Relaxed surfaces of Tc3Ge2As (Pnma)

Miller indices refer to the conventional cell with roughly a = 5.9 Å, b = 3.2 Å, c = 19.2 Å. A slab's termination, or an adsorbate's site, needn't be the most stable one. Unless it was free, the lattice is the bulk crystal's, which may come from another functional.

A (103) slab (8 As, 16 Ge and 24 Tc atoms), relaxed in RPBE:
48
Lattice="3.2014 0 0 0 26.611 0 0 0 22.2285" pbc="T T F"
Ge 0.8 8.261 7.309
As 0.8 17.225 7.255
Ge 0.8 25.985 7.334
Ge 0.8 12.204 7.707
Ge 0.8 21.127 7.681
As 0.8 3.351 7.839
Tc 2.401 19.056 7.983
Tc 2.401 1.313 8.13
Tc 2.401 10.161 8.062
Tc 0.8 14.765 8.219
Tc 0.8 5.882 8.276
Tc 0.8 23.595 8.338
Tc 2.401 13.086 9.577
Tc 2.401 21.871 9.647
Tc 2.401 4.125 9.677
Tc 0.8 17.623 9.749
As 2.401 6.682 9.94
Tc 0.8 8.711 9.883
Tc 0.8 26.46 9.87
Ge 2.401 15.595 9.99
Ge 2.401 24.432 10.084
Ge 2.401 10.616 10.508
As 2.401 19.373 10.489
Ge 2.401 1.662 10.627
Ge 0.8 12.614 11.601
Ge 0.8 3.66 11.72
As 0.8 21.514 11.739
Ge 0.8 16.455 12.144
Ge 0.8 25.293 12.239
Tc 2.401 5.565 12.345
As 0.8 7.594 12.288
Tc 2.401 14.428 12.359
Tc 2.401 23.264 12.48
Tc 0.8 10.151 12.552
Tc 0.8 19.017 12.581
Tc 0.8 1.191 12.651
Tc 2.401 17.292 13.891
Tc 2.401 8.394 13.952
Tc 2.401 26.122 14.01
Tc 0.8 12.963 14.099
Tc 0.8 4.116 14.166
Tc 0.8 21.832 14.245
As 2.401 10.926 14.389
Ge 2.401 2.072 14.521
Ge 2.401 19.76 14.547
Ge 2.401 6.016 14.92
Ge 2.401 14.902 14.894
As 2.401 23.662 14.973

A (103) slab with H added as an adsorbate (16 As, 32 Ge, 1 H and 48 Tc atoms), relaxed in RPBE with the first 48 atoms held:
97
Lattice="6.4029 0 0 0 26.611 0 0 0 22.2285" pbc="T T F"
As 0.8 17.225 6.005
As 4.002 17.225 6.005
Ge 0.8 8.261 6.059
Ge 4.002 8.261 6.059
Ge 0.8 25.985 6.084
Ge 4.002 25.985 6.084
Ge 0.8 21.127 6.431
Ge 4.002 21.127 6.431
Ge 0.8 12.204 6.457
Ge 4.002 12.204 6.457
As 0.8 3.351 6.589
As 4.002 3.351 6.589
Tc 2.401 19.056 6.733
Tc 5.603 19.056 6.733
Tc 2.401 10.161 6.812
Tc 5.603 10.161 6.812
Tc 2.401 1.313 6.88
Tc 5.603 1.313 6.88
Tc 0.8 5.882 7.026
Tc 4.002 5.882 7.026
Tc 0.8 14.765 6.969
Tc 4.002 14.765 6.969
Tc 0.8 23.595 7.088
Tc 4.002 23.595 7.088
Tc 2.401 13.086 8.327
Tc 5.603 13.086 8.327
Tc 2.401 4.125 8.427
Tc 5.603 4.125 8.427
Tc 2.401 21.871 8.397
Tc 5.603 21.871 8.397
Tc 0.8 17.623 8.499
Tc 4.002 17.623 8.499
Tc 0.8 8.711 8.633
Tc 4.002 8.711 8.633
Tc 0.8 26.46 8.62
Tc 4.002 26.46 8.62
As 2.401 6.682 8.69
As 5.603 6.682 8.69
Ge 2.401 15.595 8.74
Ge 5.603 15.595 8.74
Ge 2.401 24.432 8.834
Ge 5.603 24.432 8.834
As 2.401 19.373 9.239
As 5.603 19.373 9.239
Ge 2.401 10.616 9.258
Ge 5.603 10.616 9.258
Ge 2.401 1.662 9.377
Ge 5.603 1.662 9.377
Ge 4.002 12.612 10.35
Ge 0.801 12.611 10.351
Ge 0.8 3.665 10.463
Ge 4.002 3.654 10.47
As 0.802 21.514 10.492
As 4.002 21.521 10.485
Ge 0.799 16.452 10.892
Ge 4.002 16.45 10.89
As 0.801 7.586 11.036
As 4.002 7.59 11.036
Ge 0.799 25.304 10.987
Ge 4.005 25.279 11.01
Tc 2.406 5.562 11.098
Tc 5.598 5.563 11.097
Tc 2.401 14.424 11.112
Tc 5.602 14.423 11.111
Tc 2.396 23.268 11.236
Tc 5.609 23.266 11.236
Tc 0.8 10.143 11.305
Tc 4.001 10.146 11.305
Tc 0.802 19.01 11.332
Tc 4.003 19.009 11.33
Tc 0.8 1.204 11.378
Tc 4.003 1.166 11.401
Tc 2.402 17.283 12.638
Tc 5.602 17.283 12.639
Tc 2.4 8.391 12.699
Tc 5.604 8.391 12.699
Tc 4 12.962 12.849
Tc 2.373 26.112 12.809
Tc 5.632 26.113 12.814
Tc 0.803 4.103 12.913
Tc 4.002 4.12 12.917
Tc 0.8 12.962 12.85
Tc 0.803 21.822 13.001
Tc 4.002 21.802 12.983
As 2.4 10.924 13.138
As 5.602 10.924 13.137
Ge 2.405 2.064 13.265
Ge 5.599 2.066 13.264
Ge 2.4 19.744 13.303
Ge 5.607 19.745 13.3
Ge 2.399 14.898 13.649
Ge 5.601 14.897 13.649
Ge 2.394 6.01 13.672
Ge 5.613 6.009 13.672
As 2.425 23.627 13.731
As 5.581 23.625 13.73
H 0.803 26.075 13.792

A (103) slab with H added as an adsorbate (16 As, 32 Ge, 1 H and 48 Tc atoms), relaxed in RPBE with the first 48 atoms held:
97
Lattice="6.4029 0 0 0 26.611 0 0 0 22.2285" pbc="T T F"
As 0.8 17.225 6.005
As 4.002 17.225 6.005
Ge 0.8 8.261 6.059
Ge 4.002 8.261 6.059
Ge 0.8 25.985 6.084
Ge 4.002 25.985 6.084
Ge 0.8 21.127 6.431
Ge 4.002 21.127 6.431
Ge 0.8 12.204 6.457
Ge 4.002 12.204 6.457
As 0.8 3.351 6.589
As 4.002 3.351 6.589
Tc 2.401 19.056 6.733
Tc 5.603 19.056 6.733
Tc 2.401 10.161 6.812
Tc 5.603 10.161 6.812
Tc 2.401 1.313 6.88
Tc 5.603 1.313 6.88
Tc 0.8 5.882 7.026
Tc 4.002 5.882 7.026
Tc 0.8 14.765 6.969
Tc 4.002 14.765 6.969
Tc 0.8 23.595 7.088
Tc 4.002 23.595 7.088
Tc 2.401 13.086 8.327
Tc 5.603 13.086 8.327
Tc 2.401 4.125 8.427
Tc 5.603 4.125 8.427
Tc 2.401 21.871 8.397
Tc 5.603 21.871 8.397
Tc 0.8 17.623 8.499
Tc 4.002 17.623 8.499
Tc 0.8 8.711 8.633
Tc 4.002 8.711 8.633
Tc 0.8 26.46 8.62
Tc 4.002 26.46 8.62
As 2.401 6.682 8.69
As 5.603 6.682 8.69
Ge 2.401 15.595 8.74
Ge 5.603 15.595 8.74
Ge 2.401 24.432 8.834
Ge 5.603 24.432 8.834
As 2.401 19.373 9.239
As 5.603 19.373 9.239
Ge 2.401 10.616 9.258
Ge 5.603 10.616 9.258
Ge 2.401 1.662 9.377
Ge 5.603 1.662 9.377
Ge 0.8 12.608 10.351
Ge 4.002 12.608 10.351
Ge 0.797 3.659 10.472
Ge 4.005 3.659 10.472
As 0.805 21.523 10.491
As 3.997 21.523 10.491
Ge 0.788 16.449 10.891
Ge 4.015 16.449 10.891
As 0.804 7.583 11.037
As 3.998 7.583 11.037
Ge 0.794 25.292 11.006
Ge 4.008 25.292 11.006
Tc 2.401 5.555 11.088
Tc 5.603 5.56 11.119
Tc 2.401 14.429 11.123
Tc 5.603 14.414 11.101
Tc 5.603 23.261 11.24
Tc 0.815 10.14 11.304
Tc 3.987 10.14 11.304
Tc 0.806 19.008 11.328
Tc 3.996 19.008 11.328
Tc 2.401 23.294 11.255
Tc 0.742 1.171 11.374
Tc 4.06 1.171 11.374
Tc 2.401 17.293 12.626
Tc 2.401 8.367 12.709
Tc 5.603 8.395 12.691
Tc 5.603 17.264 12.651
Tc 0.89 12.951 12.849
Tc 3.912 12.951 12.849
Tc 2.401 26.048 12.828
Tc 5.603 26.121 12.792
Tc 0.705 4.087 12.93
Tc 4.097 4.087 12.93
Tc 0.812 21.801 12.993
Tc 3.99 21.801 12.993
Ge 2.401 2.09 13.065
As 5.603 10.946 13.069
As 2.401 10.88 13.207
Ge 2.401 19.736 13.32
Ge 5.603 19.737 13.282
Ge 5.603 2.011 13.376
Ge 2.401 5.945 13.647
Ge 5.603 14.844 13.625
Ge 5.603 6.057 13.693
Ge 2.401 14.941 13.668
As 2.401 23.624 13.744
As 5.603 23.623 13.731
H 2.401 0.54 14.203

A (103) slab with OH added as an adsorbate (16 As, 32 Ge, 1 H, 1 O and 48 Tc atoms), relaxed in RPBE with the first 48 atoms held:
98
Lattice="6.4029 0 0 0 26.611 0 0 0 22.2285" pbc="T T F"
As 0.8 17.225 6.005
As 4.002 17.225 6.005
Ge 0.8 8.261 6.059
Ge 4.002 8.261 6.059
Ge 0.8 25.985 6.084
Ge 4.002 25.985 6.084
Ge 0.8 21.127 6.431
Ge 4.002 21.127 6.431
Ge 0.8 12.204 6.457
Ge 4.002 12.204 6.457
As 0.8 3.351 6.589
As 4.002 3.351 6.589
Tc 2.401 19.056 6.733
Tc 5.603 19.056 6.733
Tc 2.401 10.161 6.812
Tc 5.603 10.161 6.812
Tc 2.401 1.313 6.88
Tc 5.603 1.313 6.88
Tc 0.8 5.882 7.026
Tc 4.002 5.882 7.026
Tc 0.8 14.765 6.969
Tc 4.002 14.765 6.969
Tc 0.8 23.595 7.088
Tc 4.002 23.595 7.088
Tc 2.401 13.086 8.327
Tc 5.603 13.086 8.327
Tc 2.401 4.125 8.427
Tc 5.603 4.125 8.427
Tc 2.401 21.871 8.397
Tc 5.603 21.871 8.397
Tc 0.8 17.623 8.499
Tc 4.002 17.623 8.499
Tc 0.8 8.711 8.633
Tc 4.002 8.711 8.633
Tc 0.8 26.46 8.62
Tc 4.002 26.46 8.62
As 2.401 6.682 8.69
As 5.603 6.682 8.69
Ge 2.401 15.595 8.74
Ge 5.603 15.595 8.74
Ge 2.401 24.432 8.834
Ge 5.603 24.432 8.834
As 2.401 19.373 9.239
As 5.603 19.373 9.239
Ge 2.401 10.616 9.258
Ge 5.603 10.616 9.258
Ge 2.401 1.662 9.377
Ge 5.603 1.662 9.377
Ge 4.002 12.616 10.348
Ge 0.8 12.615 10.351
Ge 4.002 3.65 10.471
Ge 0.8 3.681 10.464
As 0.801 21.524 10.479
As 4.002 21.53 10.483
Ge 0.8 16.449 10.889
Ge 4.002 16.451 10.889
As 0.8 7.591 11.033
As 4.002 7.605 11.036
Ge 0.801 25.322 10.997
Tc 2.412 5.574 11.096
Tc 5.591 5.574 11.097
Tc 2.402 14.425 11.114
Tc 5.602 14.424 11.114
Tc 2.399 23.286 11.244
Tc 5.605 23.286 11.244
Ge 4.003 25.317 11.151
Tc 0.8 10.151 11.306
Tc 4.002 10.16 11.308
Tc 0.801 19.007 11.321
Tc 4.002 19.008 11.321
Tc 0.799 1.229 11.365
Tc 4.003 1.154 11.402
Tc 2.4 17.276 12.635
Tc 5.604 17.276 12.636
Tc 2.397 8.405 12.696
Tc 5.607 8.406 12.696
Tc 4.001 12.97 12.848
Tc 0.796 4.136 12.917
Tc 4.005 4.164 12.92
Tc 0.801 12.964 12.852
Tc 2.212 26.132 12.936
Tc 5.792 26.133 12.937
Tc 0.801 21.792 12.967
Tc 4.002 21.779 12.972
As 2.401 10.932 13.143
As 5.603 10.933 13.141
Ge 2.422 2.118 13.181
Ge 5.581 2.115 13.189
Ge 2.401 19.727 13.296
Ge 5.604 19.727 13.295
Ge 2.374 6.037 13.677
Ge 5.629 6.041 13.68
Ge 2.394 14.899 13.653
Ge 5.609 14.898 13.652
As 2.426 23.58 13.733
As 5.579 23.58 13.733
O 0.802 26.374 14.524
H 0.801 25.588 15.101

A (103) slab with OH added as an adsorbate (16 As, 32 Ge, 1 H, 1 O and 48 Tc atoms), relaxed in RPBE with the first 48 atoms held:
98
Lattice="6.4029 0 0 0 26.611 0 0 0 22.2285" pbc="T T F"
As 0.8 17.225 6.005
As 4.002 17.225 6.005
Ge 0.8 8.261 6.059
Ge 4.002 8.261 6.059
Ge 0.8 25.985 6.084
Ge 4.002 25.985 6.084
Ge 0.8 21.127 6.431
Ge 4.002 21.127 6.431
Ge 0.8 12.204 6.457
Ge 4.002 12.204 6.457
As 0.8 3.351 6.589
As 4.002 3.351 6.589
Tc 2.401 19.056 6.733
Tc 5.603 19.056 6.733
Tc 2.401 10.161 6.812
Tc 5.603 10.161 6.812
Tc 2.401 1.313 6.88
Tc 5.603 1.313 6.88
Tc 0.8 5.882 7.026
Tc 4.002 5.882 7.026
Tc 0.8 14.765 6.969
Tc 4.002 14.765 6.969
Tc 0.8 23.595 7.088
Tc 4.002 23.595 7.088
Tc 2.401 13.086 8.327
Tc 5.603 13.086 8.327
Tc 2.401 4.125 8.427
Tc 5.603 4.125 8.427
Tc 2.401 21.871 8.397
Tc 5.603 21.871 8.397
Tc 0.8 17.623 8.499
Tc 4.002 17.623 8.499
Tc 0.8 8.711 8.633
Tc 4.002 8.711 8.633
Tc 0.8 26.46 8.62
Tc 4.002 26.46 8.62
As 2.401 6.682 8.69
As 5.603 6.682 8.69
Ge 2.401 15.595 8.74
Ge 5.603 15.595 8.74
Ge 2.401 24.432 8.834
Ge 5.603 24.432 8.834
As 2.401 19.373 9.239
As 5.603 19.373 9.239
Ge 2.401 10.616 9.258
Ge 5.603 10.616 9.258
Ge 2.401 1.662 9.377
Ge 5.603 1.662 9.377
Ge 0.799 12.615 10.349
Ge 4.004 12.615 10.349
Ge 0.798 3.665 10.473
Ge 4.003 3.666 10.472
As 0.799 21.522 10.48
As 4.002 21.517 10.481
Ge 0.794 16.449 10.886
Ge 4.01 16.45 10.887
As 0.805 7.594 11.033
As 3.998 7.595 11.035
Ge 0.807 25.285 11.001
Ge 3.992 25.298 11.016
Tc 2.401 5.57 11.089
Tc 5.602 5.575 11.126
Tc 2.402 14.428 11.126
Tc 5.603 14.421 11.105
Tc 2.404 23.277 11.241
Tc 5.598 23.271 11.237
Tc 0.813 10.152 11.304
Tc 3.988 10.153 11.304
Tc 0.79 19.008 11.328
Tc 4.009 19.009 11.327
Tc 0.755 1.159 11.39
Tc 4.048 1.172 11.393
Tc 2.401 17.279 12.626
Tc 5.603 17.266 12.646
Tc 2.4 8.379 12.707
Tc 5.604 8.42 12.687
Tc 0.885 12.955 12.849
Tc 3.919 12.956 12.849
Tc 2.384 25.967 12.847
Tc 5.615 26.106 12.783
Tc 0.674 4.126 12.934
Tc 4.134 4.135 12.933
Ge 2.406 2.21 13.027
Tc 0.769 21.776 12.974
Tc 4.029 21.785 12.977
As 5.602 10.956 13.08
As 2.4 10.891 13.203
Ge 2.4 19.732 13.28
Ge 5.6 19.71 13.334
Ge 5.597 2.018 13.364
Ge 2.402 5.966 13.649
Ge 5.604 14.851 13.631
Ge 5.614 6.111 13.71
Ge 2.401 14.937 13.674
As 2.39 23.56 13.731
As 5.609 23.621 13.731
O 2.432 0.765 14.459
H 1.564 0.753 14.909
